Relaxed point defects in Ba3InScO5Cu2Te2 (Cmce)

Each is one defect in a periodic cell, named by the atoms that it adds and removes. Nearby atoms may have rearranged, and its site needn't be the most stable one. Unless it was free, the lattice is the bulk crystal's, which may come from another functional.

Ba in place of one In atom (Ba25Cu16In7O40Sc8Te16, charge -1), loosely relaxed in r2SCAN:
112
Lattice="12.0574 0 0 0 0 12.0579 3.0144 -14.5724 0" pbc="T T T"
Cu 13.515 -14.513 0.042
Cu 7.581 -14.566 0.051
O 4.526 -9.657 0.056
O 7.573 -9.555 0.058
O 10.548 -9.563 0.065
O 13.611 -9.611 0.055
Ba 2.992 -5.158 1.368
Te 3.048 -13.064 1.542
Te 9.088 -13.009 1.546
Sc 9.055 -9.327 1.55
Ba 6.08 -7.389 1.54
O 9.075 -7.389 1.541
Ba 11.956 -7.364 1.54
In 9.028 -5.291 1.459
Ba 6.086 -3.29 1.461
Ba 11.962 -3.29 1.466
Te 2.977 -1.497 1.474
Te 8.996 -1.508 1.472
Ba 6.062 -11.317 1.551
Ba 12.081 -11.291 1.558
Sc 3.044 -9.4 1.569
O 3.145 -7.52 1.719
Cu 7.485 -14.558 2.965
Cu 13.502 -14.561 3.015
O 7.551 -9.571 3.024
O 10.573 -9.572 3.021
O 7.572 -5.083 3.005
O 10.482 -5.064 3.01
Cu 10.603 -14.565 3.077
O 4.57 -9.713 3.055
O 13.566 -9.651 3.055
O 1.324 -4.819 3.143
O 4.673 -4.792 3.146
Cu 1.568 -0.003 3.128
Ba 3.031 -11.304 4.536
Ba 9.068 -11.247 4.525
Sc 6.038 -9.322 4.509
Sc 12.071 -9.304 4.509
O 6.004 -7.369 4.479
O 12.064 -7.355 4.488
Ba 3.021 -7.33 4.52
Ba 9.038 -7.267 4.495
Ba 9.016 -3.334 4.488
Te 6.008 -1.531 4.494
Te 12.005 -1.544 4.503
Te 6.084 -13.021 4.597
Te 12.075 -13.029 4.603
In 6.051 -5.26 4.572
In 12.005 -5.25 4.579
Ba 2.993 -3.336 4.556
Cu 10.422 -14.557 6.039
Cu 4.371 -14.499 5.971
O 4.563 -9.572 6.008
O 7.519 -9.571 6.008
O 10.591 -9.562 6.01
O 13.547 -9.567 6.001
Cu 13.672 -14.57 6.101
Cu 7.674 -14.545 6.085
O 1.513 -5.085 6.099
O 4.488 -5.093 6.091
O 7.556 -5.027 6.05
O 10.497 -5.022 6.05
In 3.024 -9.419 7.497
In 9.052 -9.337 7.512
Ba 6.001 -7.313 7.523
O 9.038 -7.258 7.525
Ba 12.082 -7.307 7.525
Sc 3.005 -5.383 7.546
Sc 9.029 -5.315 7.548
Ba 5.989 -3.352 7.528
Ba 12.053 -3.349 7.534
Te 9.009 -1.537 7.472
Te 2.971 -1.447 7.453
Te 3.032 -12.956 7.599
Te 9.081 -12.928 7.585
Ba 6.039 -11.245 7.556
Ba 12.074 -11.23 7.551
O 3.017 -7.335 7.573
Cu 7.478 -14.488 8.968
Cu 10.622 -14.544 9.015
Cu 13.424 -14.504 8.979
O 1.48 -5.094 8.972
O 4.525 -5.091 8.97
O 7.54 -5.016 9
O 10.518 -5.016 9.004
Cu 4.578 -14.542 9.096
O 4.516 -9.571 9.067
O 13.594 -9.562 9.072
O 7.545 -9.531 9.066
O 10.564 -9.52 9.065
Ba 3.017 -7.457 10.391
Ba 2.998 -3.258 10.398
Sc 6.035 -5.319 10.48
Sc 12.028 -5.316 10.483
Ba 9.019 -3.346 10.516
Te 6.032 -1.435 10.476
Te 11.964 -1.428 10.478
Te 6.081 -12.967 10.575
Te 12.06 -12.929 10.562
Ba 3.036 -11.306 10.598
Ba 9.059 -11.231 10.597
In 6.034 -9.371 10.608
In 12.079 -9.364 10.613
O 5.92 -7.285 10.626
Ba 9.038 -7.298 10.567
O 12.162 -7.278 10.645
O 1.249 -4.585 11.77
O 4.745 -4.607 11.769
Cu 4.542 -14.561 11.965
Cu 10.563 -14.494 12.005
O 7.549 -5.103 11.986
O 10.509 -5.098 11.985

Cu in place of one O atom (Ba24Cu17In8O39Sc8Te16, charge +1), loosely relaxed in r2SCAN:
112
Lattice="12.0574 0 0 0 0 12.0579 3.0144 -14.5724 0" pbc="T T T"
O 10.578 -9.592 0.042
Cu 10.474 -0.004 0.038
Cu 7.47 -14.57 0.058
O 4.549 -9.501 0.053
O 13.655 -9.387 0.086
Ba 6.308 -7.441 1.237
In 2.972 -5.078 1.42
Te 3.064 -13.104 1.492
Te 9.101 -13.042 1.482
Ba 6.061 -11.285 1.515
Ba 12.135 -11.226 1.534
Sc 9.117 -9.299 1.519
O 9.138 -7.344 1.488
Ba 12.066 -7.23 1.535
In 9.072 -5.238 1.459
Ba 6.061 -3.351 1.451
Ba 12.021 -3.288 1.509
Te 3.012 -1.619 1.527
Te 9.011 -1.568 1.529
Sc 3.095 -9.197 1.603
O 3.305 -7.236 1.795
Cu 13.534 -14.562 2.986
O 4.532 -9.726 3.01
O 10.562 -9.599 3.011
O 7.53 -9.486 2.973
Cu 4.517 -6.075 3.002
O 1.441 -4.994 3.03
O 7.591 -5.013 2.996
O 10.544 -5.011 3.017
Cu 4.571 -0.003 2.952
O 13.592 -9.496 3.053
Cu 1.513 -0.075 3.056
Cu 7.49 -0.024 3.071
O 5.73 -7.239 4.229
Sc 5.965 -9.197 4.422
Te 6.061 -13.103 4.511
Te 12.051 -13.045 4.535
Ba 3.019 -11.292 4.509
Ba 8.998 -11.221 4.488
Sc 12.005 -9.295 4.503
O 11.976 -7.34 4.524
Ba 9.045 -7.232 4.49
Ba 9.045 -3.301 4.525
Te 5.982 -1.632 4.514
Te 12.016 -1.557 4.532
In 12.021 -5.234 4.57
In 6.053 -5.085 4.606
Ba 2.953 -3.342 4.581
Ba 2.749 -7.438 4.79
O 7.463 -9.389 5.938
Cu 4.442 -14.556 6.022
O 10.54 -9.58 5.983
O 4.513 -9.503 5.973
O 13.508 -9.542 6.027
Cu 7.422 0.001 5.968
Cu 13.612 -14.561 6.081
O 1.506 -5.086 6.087
O 7.547 -5.094 6.062
O 4.463 -4.983 6.136
O 10.495 -5.004 6.067
Cu 4.573 -0.026 6.076
Te 9.062 -12.991 7.523
Ba 12.05 -11.251 7.542
Ba 6.028 -11.233 7.464
In 3.008 -9.388 7.544
In 9.028 -9.327 7.479
Te 2.973 -1.507 7.54
Te 9.004 -1.5 7.523
Te 3.029 -12.964 7.563
O 3.009 -7.279 7.615
Ba 6.004 -7.3 7.552
Ba 12.008 -7.318 7.597
O 9.076 -7.245 7.59
Sc 2.997 -5.319 7.6
Sc 9.034 -5.303 7.569
Ba 5.996 -3.301 7.585
Ba 12.029 -3.329 7.567
Cu 13.545 -14.553 9.003
Cu 7.551 -14.549 8.986
O 4.534 -9.601 9.038
O 7.541 -9.595 8.998
O 10.56 -9.535 9.038
O 4.512 -5.024 9.046
O 7.527 -4.989 9.023
O 10.538 -5.016 9.046
Cu 4.485 -14.561 9.09
Cu 10.537 -14.558 9.095
O 13.58 -9.577 9.088
O 1.494 -5.001 9.063
Te 6.063 -12.99 10.518
Te 12.103 -12.969 10.54
Ba 9.08 -11.256 10.54
In 6.052 -9.387 10.537
Ba 3.039 -7.3 10.531
O 6.043 -7.279 10.462
Ba 9.097 -7.317 10.491
O 12.011 -7.242 10.508
Sc 6.032 -5.32 10.488
Sc 12.045 -5.299 10.522
Ba 3.006 -3.305 10.505
Ba 9.036 -3.324 10.526
Ba 3.041 -11.228 10.614
In 12.088 -9.326 10.603
Te 6.004 -1.49 10.574
Te 12.022 -1.512 10.568
O 4.558 -4.988 11.946
Cu 10.672 -14.556 12.006
O 1.475 -5.089 12.028
O 7.521 -5.087 12.003
O 10.588 -4.989 12.02
Cu 1.637 -0.008 12.006
O 7.611 -9.541 12.054

Cu in place of one O atom (Ba24Cu17In8O39Sc8Te16, charge -1), loosely relaxed in r2SCAN:
112
Lattice="12.0574 0 0 0 0 12.0579 3.0144 -14.5724 0" pbc="T T T"
O 13.592 -9.719 0.021
O 4.508 -9.561 0.035
O 7.569 -9.608 0.043
O 10.536 -9.602 0.031
Cu 13.524 -14.559 0.054
Cu 7.479 -14.549 0.056
O 2.737 -7.357 1.195
In 2.907 -5.233 1.318
O 9.036 -7.365 1.385
Ba 6.16 -7.334 1.417
In 9.068 -5.258 1.427
Ba 6.073 -3.291 1.4
Te 3.068 -13.024 1.501
Te 9.087 -13.002 1.49
Ba 12.082 -11.263 1.535
Ba 6.034 -11.222 1.548
Sc 9.072 -9.302 1.516
Sc 2.989 -9.243 1.489
Ba 12.038 -7.255 1.548
Ba 12.04 -3.326 1.534
Te 3.003 -1.536 1.527
Te 9.022 -1.531 1.508
O 7.64 -5.052 2.915
Cu 7.548 -14.502 2.961
Cu 13.588 -14.541 2.962
O 7.552 -9.525 3.012
O 10.564 -9.525 3.013
O 13.574 -9.519 3.018
O 4.534 -9.367 3.012
Cu 4.505 -5.064 3.017
O 10.538 -5.097 3.015
Cu 4.558 -14.569 3.069
Cu 10.572 -14.561 3.072
O 1.379 -5.035 3.109
Te 6.058 -12.998 4.533
Te 12.112 -13.014 4.531
Ba 9.065 -11.27 4.495
Ba 3.049 -11.215 4.476
Sc 12.051 -9.297 4.51
Sc 6.072 -9.248 4.538
Ba 9.061 -7.259 4.484
Ba 9.017 -3.335 4.49
Te 5.974 -1.525 4.496
Te 12.014 -1.529 4.527
O 12.077 -7.361 4.642
Ba 2.886 -7.333 4.619
In 12.012 -5.255 4.599
Ba 2.928 -3.287 4.63
In 6.112 -5.241 4.705
O 6.309 -7.36 4.829
Cu 10.504 -14.56 5.952
Cu 4.465 -14.513 5.975
O 7.534 -9.721 6.001
O 4.555 -9.556 5.999
O 10.587 -9.596 5.999
O 13.552 -9.616 5.982
Cu 7.586 -14.562 6.077
Cu 13.607 -14.568 6.091
O 1.489 -4.987 6.125
O 10.497 -5.009 6.07
O 7.607 -4.907 6.113
O 4.415 -4.997 6.242
Te 3.033 -12.966 7.538
Te 9.097 -12.99 7.543
Ba 6.046 -11.276 7.523
Ba 12.069 -11.265 7.528
In 3.011 -9.392 7.507
In 9.041 -9.369 7.488
O 2.906 -7.307 7.504
O 8.997 -7.276 7.497
Te 2.96 -1.456 7.545
Te 9.003 -1.521 7.506
Ba 5.996 -7.331 7.579
Ba 12.044 -7.339 7.555
Sc 2.973 -5.346 7.595
Sc 9.031 -5.32 7.564
Ba 5.977 -3.327 7.566
Ba 12.024 -3.334 7.576
Cu 13.538 -14.557 8.983
Cu 7.533 -14.492 8.992
O 7.552 -9.585 9.046
O 13.566 -9.585 9.047
O 4.53 -9.534 9.041
O 10.56 -9.528 9.04
O 4.503 -5.113 9.042
O 10.533 -5.055 9.044
O 7.538 -5.003 9.009
Cu 10.601 -14.561 9.092
Cu 4.481 -14.542 9.101
O 1.469 -5.004 9.073
Te 6.061 -12.962 10.547
Ba 3.04 -7.334 10.507
Ba 9.045 -7.341 10.53
Sc 6.039 -5.343 10.489
Sc 12.04 -5.321 10.521
Ba 3.014 -3.324 10.511
Ba 9.034 -3.333 10.509
Te 5.997 -1.473 10.539
Te 12.097 -12.982 10.552
Ba 3.033 -11.275 10.564
Ba 9.066 -11.265 10.556
In 6.044 -9.391 10.58
In 12.074 -9.367 10.599
O 6.117 -7.304 10.58
O 12.089 -7.275 10.593
Te 12.015 -1.49 10.574
O 4.594 -4.983 11.837
Cu 4.619 -14.56 12.02
Cu 10.596 -14.554 12.007
O 7.524 -4.994 11.965
O 10.575 -4.997 12.01
O 1.401 -4.904 11.976

Cu in place of one O atom (Ba24Cu17In8O39Sc8Te16, charge -3), relaxed in r2SCAN:
112
Lattice="12.0574 0 0 0 0 12.0579 3.0144 -14.5724 0" pbc="T T T"
Cu 13.627 -14.57 0.13
O 4.561 -9.842 0.11
O 13.661 -9.804 0.092
O 7.618 -9.6 0.1
O 10.571 -9.564 0.113
Cu 4.686 -0.039 0.138
In 2.885 -4.976 1.282
In 9.001 -5.237 1.442
Ba 5.97 -3.3 1.441
Ba 11.913 -3.179 1.446
Te 2.897 -1.499 1.396
Te 8.89 -1.517 1.394
Cu 3.007 -7.345 1.545
O 9.037 -7.33 1.5
Ba 6.121 -7.215 1.545
Ba 11.926 -7.152 1.547
Te 3.125 -13.117 1.609
Te 9.164 -13.076 1.64
Ba 6.183 -11.36 1.582
Ba 12.057 -11.312 1.577
Sc 3.085 -9.771 1.628
Sc 9.079 -9.279 1.562
Cu 13.371 -14.552 2.884
Cu 4.387 -0.008 2.886
O 7.589 -9.564 3.044
O 10.601 -9.547 3.032
O 7.508 -5.047 2.963
O 10.48 -5.044 2.981
O 4.541 -4.876 3.02
O 1.317 -4.702 2.996
O 4.584 -9.917 3.067
O 13.636 -9.885 3.079
Cu 7.674 -0.069 3.229
Cu 1.672 -0.038 3.23
O 12.295 -7.298 4.329
O 5.882 -7.324 4.372
Ba 2.948 -3.333 4.445
Te 5.943 -1.635 4.41
Sc 6.012 -9.279 4.468
Sc 12.165 -9.25 4.454
In 5.982 -5.231 4.511
In 12.039 -5.225 4.51
Ba 8.988 -3.393 4.46
Te 11.915 -1.507 4.466
Ba 9.035 -7.352 4.597
Ba 3.045 -7.267 4.646
Te 6.2 -13.073 4.682
Te 12.125 -13.05 4.675
Ba 3.084 -11.359 4.65
Ba 9.116 -11.13 4.661
Cu 4.381 -14.548 5.898
O 7.426 -9.343 5.903
O 10.751 -9.286 5.898
Cu 7.42 -0.105 5.874
O 4.579 -9.556 6.036
O 13.593 -9.562 6.027
O 7.529 -5.087 6.022
O 10.499 -5.116 6.011
O 4.447 -5.04 6.042
O 1.515 -5.045 6.05
Cu 4.697 -0.182 6.171
Cu 10.671 -0.013 6.219
Te 2.862 -1.591 7.395
Te 8.97 -1.649 7.432
In 3.052 -9.377 7.539
Ba 6.101 -7.377 7.534
O 3.015 -7.273 7.534
O 9.022 -7.304 7.513
Ba 12.017 -7.349 7.523
Sc 9.017 -5.377 7.537
Sc 2.994 -5.319 7.529
Ba 5.972 -3.383 7.486
Ba 12.001 -3.412 7.489
Te 9.17 -13.248 7.628
Te 3.125 -13.021 7.637
Ba 6.202 -11.131 7.605
Ba 12.005 -11.102 7.607
In 9.091 -9.495 7.554
Cu 13.358 -14.538 8.843
Cu 4.364 -0.093 8.856
O 1.478 -5.058 8.991
O 7.506 -5.091 9.003
O 10.522 -5.107 9.017
O 4.495 -5.046 8.981
O 4.537 -9.567 9.079
O 13.639 -9.551 9.096
O 7.43 -9.246 9.237
O 10.744 -9.19 9.241
Cu 7.709 -0.105 9.181
Cu 1.662 -0.01 9.161
Ba 3.036 -7.274 10.402
Ba 2.952 -3.2 10.386
Te 5.968 -1.573 10.45
Te 11.886 -1.468 10.384
Ba 9.119 -11.1 10.506
Ba 9.048 -7.331 10.496
Sc 5.962 -5.266 10.517
Sc 12.064 -5.254 10.524
Ba 8.985 -3.389 10.486
Te 6.197 -13.069 10.606
Te 12.129 -13 10.596
Ba 3.085 -11.327 10.569
In 5.985 -9.293 10.72
In 12.192 -9.257 10.732
O 5.785 -7.199 10.812
O 12.359 -7.161 10.875
Cu 4.383 -14.554 11.835
Cu 10.392 -14.486 11.841
O 4.57 -4.624 11.82
O 1.284 -4.447 11.833
O 7.475 -5.026 12.002
O 10.513 -5.027 11.993

Cu in place of one Te atom (Ba24Cu17In8O40Sc8Te15, charge +1), relaxed in r2SCAN:
112
Lattice="12.0574 0 0 0 0 12.0579 3.0144 -14.5724 0" pbc="T T T"
O 4.51 -9.556 0.031
O 7.568 -9.554 0.028
O 10.528 -9.533 0.03
O 13.611 -9.526 0.025
Cu 1.459 -0.009 0.047
Cu 4.569 -0.024 0.136
Te 3.02 -12.992 1.511
Te 9.103 -12.998 1.513
Ba 6.043 -11.229 1.519
Ba 12.081 -11.194 1.522
Sc 3.031 -9.258 1.535
Sc 9.049 -9.257 1.536
O 3.036 -7.313 1.523
O 9.03 -7.315 1.528
Ba 6.03 -7.243 1.516
Ba 12.059 -7.247 1.514
In 3.01 -5.221 1.467
In 9.034 -5.23 1.467
Ba 6.023 -3.314 1.497
Ba 12.038 -3.321 1.484
Te 2.984 -1.601 1.503
Te 9.016 -1.463 1.5
Cu 4.573 -0.011 2.882
O 4.539 -9.555 3.016
O 7.541 -9.563 3.02
O 10.558 -9.537 3.018
O 13.585 -9.531 3.022
O 1.495 -5.013 3.008
O 4.512 -5.007 3.017
O 7.527 -4.998 3.011
O 10.539 -5.006 3.012
Cu 1.462 -0.023 2.962
Cu 10.505 -14.563 3.141
Cu 13.619 -14.561 3.051
Te 6.049 -13.139 4.517
Te 12.086 -12.976 4.504
Ba 3.046 -11.232 4.518
Ba 9.047 -11.223 4.525
Sc 12.067 -9.258 4.497
Sc 6.038 -9.25 4.496
Ba 3.012 -7.261 4.498
O 6.029 -7.309 4.508
O 12.068 -7.314 4.522
Ba 9.047 -7.243 4.508
Ba 2.995 -3.332 4.544
Ba 9.024 -3.311 4.526
In 6.019 -5.221 4.559
In 12.05 -5.226 4.556
Te 5.933 -1.555 4.573
Te 12.085 -1.549 4.565
Cu 7.589 -0.01 5.893
O 4.565 -9.559 6.001
O 7.512 -9.554 5.999
O 10.587 -9.551 6.004
O 13.549 -9.568 5.998
Cu 10.493 -0.018 5.992
O 1.53 -5.003 6.069
O 4.475 -5.004 6.068
O 7.552 -5.014 6.062
O 10.51 -5.013 6.056
Cu 1.592 -0.067 6.098
Cu 4.396 -0.045 6.173
Te 3.033 -13.13 7.541
Te 9.065 -13.133 7.536
Ba 6.044 -11.272 7.525
Ba 12.066 -11.253 7.526
In 3.025 -9.343 7.501
In 9.045 -9.328 7.5
Ba 6.034 -7.322 7.541
Ba 12.048 -7.323 7.538
Ba 6.003 -3.336 7.545
Ba 12.051 -3.338 7.544
Te 9.002 -1.551 7.527
Cu 2.976 -1.417 7.515
O 3.011 -7.263 7.564
O 9.034 -7.243 7.557
Sc 3.004 -5.332 7.562
Sc 9.031 -5.297 7.563
Cu 4.391 -0.075 8.895
O 4.539 -9.58 9.036
O 7.538 -9.563 9.037
O 10.556 -9.566 9.033
O 13.578 -9.586 9.04
O 1.501 -4.991 9.03
O 4.502 -4.988 9.034
O 7.523 -5.002 9.039
O 10.54 -5.01 9.041
Cu 1.643 -0.033 8.957
Cu 10.422 -0.005 9.083
Cu 7.601 -0.011 9.168
Ba 9.04 -11.241 10.544
Ba 9.049 -7.301 10.547
O 12.063 -7.251 10.502
O 6.016 -7.241 10.516
Sc 6.018 -5.297 10.518
Sc 12.051 -5.308 10.513
Ba 2.99 -3.341 10.516
Ba 9.029 -3.327 10.535
Te 5.944 -1.53 10.5
Te 12.09 -1.523 10.477
Te 6.066 -13.126 10.559
Te 12.076 -12.955 10.578
Ba 3.045 -11.249 10.553
In 6.037 -9.323 10.581
In 12.066 -9.339 10.579
Ba 3.01 -7.315 10.555
Cu 10.507 -14.559 11.943
Cu 13.614 -14.559 12.017
O 1.469 -5.031 12.019
O 4.541 -5.006 12.017
O 7.499 -5.015 12.02
O 10.569 -5.024 12.015

Cu in place of one Te atom (Ba24Cu17In8O40Sc8Te15, charge -1), relaxed in r2SCAN:
112
Lattice="12.0574 0 0 0 0 12.0579 3.0144 -14.5724 0" pbc="T T T"
Cu 13.461 -14.57 0.036
O 7.576 -9.569 0.035
O 10.524 -9.571 0.038
O 4.507 -9.471 0.044
O 13.602 -9.47 0.042
Cu 1.778 -0.187 0.263
Cu 4.22 -0.163 0.315
Te 9.04 -13.155 1.524
Te 3.054 -13.112 1.503
Ba 6.035 -11.21 1.531
Ba 12.081 -11.197 1.533
Sc 9.051 -9.248 1.541
Sc 3.023 -9.129 1.538
O 9.045 -7.312 1.52
O 3.017 -7.183 1.512
Ba 5.955 -7.165 1.522
Ba 12.136 -7.165 1.518
In 9.038 -5.22 1.465
In 3.011 -4.906 1.47
Ba 5.992 -3.361 1.489
Ba 12.073 -3.366 1.496
Cu 3.014 -2.052 1.484
Te 9 -1.59 1.495
Cu 1.79 -0.184 2.699
Cu 4.227 -0.191 2.753
Cu 13.498 -14.569 2.973
O 7.553 -9.573 3.027
O 10.552 -9.566 3.022
O 4.536 -9.465 3.015
O 13.578 -9.466 3.014
O 7.55 -4.986 3.012
O 10.524 -4.997 3.015
O 1.432 -5.156 3.082
O 4.591 -5.153 3.088
Cu 7.621 -0.011 3.098
Te 5.913 -1.519 4.428
Te 12.128 -1.527 4.398
Te 6.022 -13.15 4.508
Te 12.103 -13.005 4.543
Ba 9.042 -11.266 4.498
Ba 3.045 -11.188 4.485
Sc 12.05 -9.252 4.509
Sc 6.057 -9.247 4.512
Ba 9.053 -7.26 4.497
Ba 3.015 -7.162 4.45
Ba 3.001 -3.37 4.496
Ba 9.036 -3.281 4.526
O 6.15 -7.321 4.613
O 11.963 -7.323 4.603
In 6.061 -5.229 4.591
In 12.019 -5.23 4.584
Cu 10.431 -14.555 5.89
Cu 13.708 -14.565 5.978
O 4.575 -9.562 6.006
O 7.521 -9.607 6.002
O 10.577 -9.586 6
O 13.543 -9.554 5.998
Cu 4.391 -14.564 6.076
O 1.52 -5.012 6.086
O 4.492 -5.002 6.085
O 10.5 -4.969 6.064
O 7.573 -4.95 6.071
Cu 4.569 -0.007 6.132
Ba 6.048 -11.282 7.531
Ba 12.062 -11.238 7.529
In 3.026 -9.328 7.506
In 9.047 -9.346 7.504
Ba 6.007 -7.321 7.545
O 9.025 -7.25 7.545
Ba 12.08 -7.314 7.545
Ba 6.02 -3.296 7.55
Ba 12.038 -3.307 7.542
Te 2.968 -1.562 7.515
Te 9.032 -1.413 7.516
Te 9.09 -13.004 7.552
Te 3.007 -12.949 7.554
O 3.016 -7.247 7.557
Sc 3.009 -5.301 7.565
Sc 9.033 -5.296 7.561
Cu 7.516 -14.563 8.932
Cu 4.481 -14.567 8.995
O 4.548 -9.578 9.037
O 7.549 -9.605 9.044
O 10.544 -9.593 9.046
O 13.567 -9.568 9.045
O 1.486 -5.003 9.027
O 4.523 -5.004 9.03
O 7.545 -4.951 9.013
O 10.521 -4.96 9.017
Cu 13.624 -14.551 9.093
Cu 10.506 -14.563 9.188
O 6.128 -7.257 10.44
O 11.96 -7.259 10.445
Sc 6.051 -5.312 10.495
Sc 12.024 -5.314 10.496
Ba 9.02 -3.302 10.52
Te 6.035 -13.113 10.584
Te 12.094 -12.956 10.555
Ba 9.034 -11.275 10.586
Ba 3.044 -11.201 10.591
In 6.046 -9.327 10.583
In 12.056 -9.331 10.584
Ba 9.047 -7.321 10.556
Ba 3.013 -7.203 10.625
Ba 3.002 -3.37 10.554
Te 5.899 -1.496 10.627
Te 12.116 -1.479 10.644
O 4.61 -5.151 11.949
Cu 10.612 -14.567 11.956
O 1.406 -5.148 11.951
O 7.518 -5.012 12.006
O 10.553 -5.005 12.002

Cu in place of one Ba atom (Ba23Cu17In8O40Sc8Te16, charge -1), loosely relaxed in r2SCAN:
112
Lattice="12.0574 0 0 0 0 12.0579 3.0144 -14.5724 0" pbc="T T T"
O 13.59 -9.562 0.03
O 4.495 -9.502 0.04
O 7.57 -9.537 0.028
O 10.531 -9.527 0.036
O 1.445 -5.001 0.035
Cu 1.657 -0.019 0.044
Cu 4.384 -0.023 0.136
Te 3.026 -13.066 1.485
Te 9.078 -13.029 1.499
Ba 6.027 -11.205 1.528
Ba 12.07 -11.243 1.536
Sc 3 -9.235 1.522
Sc 9.048 -9.245 1.532
O 2.882 -7.295 1.526
O 9.057 -7.298 1.516
Ba 12.033 -7.263 1.485
Ba 6.039 -7.235 1.502
In 3.026 -5.188 1.513
In 9.06 -5.198 1.468
Ba 6.02 -3.324 1.488
Ba 12.071 -3.271 1.512
Te 9.028 -1.503 1.544
Te 2.999 -1.633 1.619
O 4.704 -5.261 2.826
Cu 7.58 -14.562 2.964
O 10.556 -9.555 3
O 13.572 -9.573 3.015
O 4.516 -9.493 3.022
O 7.54 -9.529 3.013
O 7.607 -4.998 3.04
O 10.626 -4.989 2.983
Cu 1.463 -0.017 3.062
Cu 10.693 -0.023 3.146
O 1.696 -4.815 3.208
Cu 7.418 -0.073 3.161
O 12.063 -7.295 4.388
Te 12.075 -13.066 4.529
Te 6.061 -13.043 4.511
Ba 3.025 -11.254 4.502
Ba 9.06 -11.219 4.502
Sc 6.05 -9.236 4.502
Sc 12.052 -9.234 4.471
Ba 3.02 -7.381 4.503
Ba 9.038 -7.192 4.505
In 5.992 -5.185 4.52
Ba 9.036 -3.279 4.53
Te 5.878 -1.661 4.509
Te 12.15 -1.679 4.547
O 6.068 -7.297 4.606
In 12.083 -5.191 4.574
Cu 3.015 -4.354 4.584
O 4.342 -4.901 5.918
Cu 7.394 -0.032 5.882
Cu 4.475 -14.553 5.983
O 4.555 -9.552 5.99
O 7.517 -9.572 5.994
O 10.591 -9.508 5.985
O 13.557 -9.496 5.978
O 10.452 -5.019 6.031
Cu 10.691 -0.056 5.968
O 7.491 -4.994 6.075
Cu 4.562 -0.008 6.075
O 1.352 -5.256 6.235
Te 2.966 -1.608 7.423
Te 3.031 -13.015 7.55
Te 9.071 -13.022 7.536
Ba 6.044 -11.254 7.528
Ba 12.074 -11.217 7.499
In 3.03 -9.316 7.507
In 9.048 -9.323 7.492
Ba 6.03 -7.309 7.544
Ba 12.054 -7.278 7.542
O 9.01 -7.232 7.545
Sc 2.979 -5.278 7.535
Ba 5.991 -3.298 7.524
Te 9.016 -1.491 7.501
O 3.114 -7.23 7.585
Sc 9.009 -5.283 7.555
Ba 12.037 -3.34 7.554
Cu 4.379 -0.008 8.905
O 4.536 -9.581 9.042
O 7.54 -9.531 9.035
O 10.55 -9.546 9.037
O 13.571 -9.528 9.034
O 4.532 -4.985 8.992
O 7.532 -4.982 9.046
O 10.538 -5.02 9.041
Cu 1.645 -0.019 9
Cu 10.594 -14.565 9.1
Cu 13.516 -14.558 9.053
O 1.523 -5.014 9.101
Te 12.067 -12.928 10.532
Ba 9.036 -7.269 10.533
Ba 3.015 -7.247 10.538
O 6.028 -7.233 10.508
Sc 6.017 -5.284 10.5
Sc 12.048 -5.285 10.54
Ba 3.001 -3.293 10.542
Ba 9.027 -3.296 10.535
Te 5.973 -1.469 10.545
Te 12.062 -1.478 10.549
Te 6.056 -12.987 10.555
Ba 3.036 -11.231 10.557
Ba 9.04 -11.223 10.552
In 6.031 -9.323 10.581
In 12.061 -9.326 10.578
O 12.051 -7.233 10.558
Cu 10.607 -14.555 11.987
Cu 13.456 -14.566 12.014
O 4.504 -5.021 11.961
O 7.497 -5.013 12.019
O 10.56 -4.984 12.008
